Relaxed structures from a DFT study of RuF5 adsorbed on Ru(0001)

They can include metastable forms and reference structures, such as a clean host or a free molecule. Learned potentials proposed many of the starting structures, and made any amorphous part.

A slab (F5Ru65), relaxed in rev-vdW-DF2 with the first 32 atoms held:
70
Lattice="10.8425 0 0 -5.4212 9.3898 0 0 0 22.5" pbc="T T F"
Ru 0 1.565 6
Ru 2.711 1.565 6
Ru 5.421 1.565 6
Ru 8.132 1.565 6
Ru -1.355 3.912 6
Ru 1.355 3.912 6
Ru 4.066 3.912 6
Ru 6.777 3.912 6
Ru -2.711 6.26 6
Ru 0 6.26 6
Ru 2.711 6.26 6
Ru 5.421 6.26 6
Ru -4.066 8.607 6
Ru -1.355 8.607 6
Ru 1.355 8.607 6
Ru 4.066 8.607 6
Ru 1.355 0.783 8.138
Ru 4.066 0.783 8.138
Ru 6.777 0.783 8.138
Ru 9.487 0.783 8.138
Ru 0 3.13 8.138
Ru 2.711 3.13 8.138
Ru 5.421 3.13 8.138
Ru 8.132 3.13 8.138
Ru -1.355 5.477 8.138
Ru 1.355 5.477 8.138
Ru 4.066 5.477 8.138
Ru 6.777 5.477 8.138
Ru -2.711 7.825 8.138
Ru 0 7.825 8.138
Ru 2.711 7.825 8.138
Ru 5.421 7.825 8.138
Ru 0.008 1.563 10.25
Ru 2.722 1.559 10.275
Ru 5.425 1.563 10.274
Ru 8.137 1.557 10.286
Ru -1.354 3.908 10.262
Ru 1.356 3.912 10.27
Ru 4.077 3.906 10.275
Ru 6.785 3.913 10.276
Ru -2.709 6.259 10.262
Ru 0.004 6.261 10.262
Ru 2.717 6.254 10.25
Ru 5.421 6.269 10.285
Ru -4.074 8.603 10.285
Ru -1.352 8.6 10.276
Ru 1.365 8.607 10.286
Ru 4.063 8.609 10.302
Ru 1.41 0.813 12.319
Ru 4.057 0.776 12.325
Ru 0.023 3.144 12.309
Ru 2.708 3.131 12.321
Ru 5.422 3.141 12.325
Ru 8.13 3.171 12.322
Ru 1.355 5.45 12.309
Ru 4.067 5.415 12.32
Ru -1.366 5.483 12.326
Ru 6.784 5.476 12.327
Ru -2.706 7.819 12.326
Ru -0.036 7.807 12.322
Ru 6.779 0.781 12.373
Ru 9.514 0.906 12.381
Ru 2.616 7.74 12.381
Ru 5.451 7.807 12.4
F 7.225 0.527 14.415
F 9.977 1.253 14.417
F 2.542 7.169 14.417
Ru 3.591 8.881 14.423
F 5.335 7.87 14.499
F 3.455 8.96 16.302

A slab (F5Ru65), relaxed in rev-vdW-DF2 with the first 32 atoms held:
70
Lattice="10.8425 0 0 -5.4212 9.3898 0 0 0 22.5" pbc="T T F"
Ru 0 1.565 6
Ru 2.711 1.565 6
Ru 5.421 1.565 6
Ru 8.132 1.565 6
Ru -1.355 3.912 6
Ru 1.355 3.912 6
Ru 4.066 3.912 6
Ru 6.777 3.912 6
Ru -2.711 6.26 6
Ru 0 6.26 6
Ru 2.711 6.26 6
Ru 5.421 6.26 6
Ru -4.066 8.607 6
Ru -1.355 8.607 6
Ru 1.355 8.607 6
Ru 4.066 8.607 6
Ru 1.355 0.783 8.138
Ru 4.066 0.783 8.138
Ru 6.777 0.783 8.138
Ru 9.487 0.783 8.138
Ru 0 3.13 8.138
Ru 2.711 3.13 8.138
Ru 5.421 3.13 8.138
Ru 8.132 3.13 8.138
Ru -1.355 5.477 8.138
Ru 1.355 5.477 8.138
Ru 4.066 5.477 8.138
Ru 6.777 5.477 8.138
Ru -2.711 7.825 8.138
Ru 0 7.825 8.138
Ru 2.711 7.825 8.138
Ru 5.421 7.825 8.138
Ru 0.008 1.565 10.262
Ru 2.723 1.566 10.264
Ru 5.43 1.575 10.284
Ru 8.136 1.558 10.255
Ru -1.352 3.914 10.286
Ru 1.366 3.905 10.277
Ru 4.087 3.907 10.285
Ru 6.793 3.914 10.3
Ru -2.703 6.254 10.285
Ru 0.01 6.259 10.276
Ru 2.712 6.253 10.276
Ru 5.425 6.259 10.253
Ru -4.054 8.605 10.263
Ru -1.349 8.609 10.275
Ru 1.356 8.6 10.275
Ru 4.079 8.607 10.272
Ru 6.773 0.717 12.32
Ru 1.371 0.79 12.324
Ru 4.061 0.777 12.329
Ru 9.486 0.757 12.307
Ru 0.037 3.117 12.319
Ru 2.71 3.124 12.328
Ru 1.367 5.469 12.324
Ru 4.014 5.502 12.32
Ru 0.006 7.832 12.326
Ru 2.722 7.828 12.319
Ru 5.408 7.837 12.309
Ru -2.701 7.865 12.321
Ru 8.229 3.049 12.374
Ru 5.395 3.111 12.405
Ru -1.357 5.478 12.372
Ru 6.76 5.597 12.377
F 8.284 2.453 14.409
Ru 7.215 4.155 14.419
F -1.836 5.197 14.403
F 6.24 5.912 14.41
F 5.476 3.143 14.507
F 7.384 4.245 16.295

A slab (F5Ru65), relaxed in rev-vdW-DF2 with the first 32 atoms held:
70
Lattice="10.8425 0 0 -5.4212 9.3898 0 0 0 22.5" pbc="T T F"
Ru 0 1.565 6
Ru 2.711 1.565 6
Ru 5.421 1.565 6
Ru 8.132 1.565 6
Ru -1.355 3.912 6
Ru 1.355 3.912 6
Ru 4.066 3.912 6
Ru 6.777 3.912 6
Ru -2.711 6.26 6
Ru 0 6.26 6
Ru 2.711 6.26 6
Ru 5.421 6.26 6
Ru -4.066 8.607 6
Ru -1.355 8.607 6
Ru 1.355 8.607 6
Ru 4.066 8.607 6
Ru 1.355 0.783 8.138
Ru 4.066 0.783 8.138
Ru 6.777 0.783 8.138
Ru 9.487 0.783 8.138
Ru 0 3.13 8.138
Ru 2.711 3.13 8.138
Ru 5.421 3.13 8.138
Ru 8.132 3.13 8.138
Ru -1.355 5.477 8.138
Ru 1.355 5.477 8.138
Ru 4.066 5.477 8.138
Ru 6.777 5.477 8.138
Ru -2.711 7.825 8.138
Ru 0 7.825 8.138
Ru 2.711 7.825 8.138
Ru 5.421 7.825 8.138
Ru 8.133 1.544 10.253
Ru 0.007 1.561 10.268
Ru 2.72 1.564 10.265
Ru 5.432 1.563 10.293
Ru -1.337 3.923 10.253
Ru 1.364 3.906 10.27
Ru 4.08 3.909 10.275
Ru 6.779 3.911 10.273
Ru 5.431 6.25 10.275
Ru -2.704 6.252 10.293
Ru 0.004 6.268 10.287
Ru 2.713 6.259 10.28
Ru -4.06 8.6 10.265
Ru -1.349 8.604 10.283
Ru 1.351 8.6 10.287
Ru 4.076 8.603 10.27
Ru 1.369 0.775 12.326
Ru 4.045 0.766 12.331
Ru 9.506 0.792 12.313
Ru 0.001 3.109 12.314
Ru 2.696 3.138 12.322
Ru 8.233 3.072 12.28
Ru 1.368 5.473 12.324
Ru 4.006 5.512 12.326
Ru -0.005 7.828 12.339
Ru 2.721 7.816 12.324
Ru 5.407 7.833 12.322
Ru -2.707 7.851 12.331
Ru 6.794 0.79 12.379
Ru 5.347 3.102 12.385
Ru -1.353 5.458 12.379
Ru 6.763 5.555 12.386
F 7.255 1.624 14.335
F -1.846 4.644 14.335
Ru 7.072 3.742 14.36
F 5.168 3.154 14.476
F 6.627 5.684 14.476
F 7.36 3.576 16.216
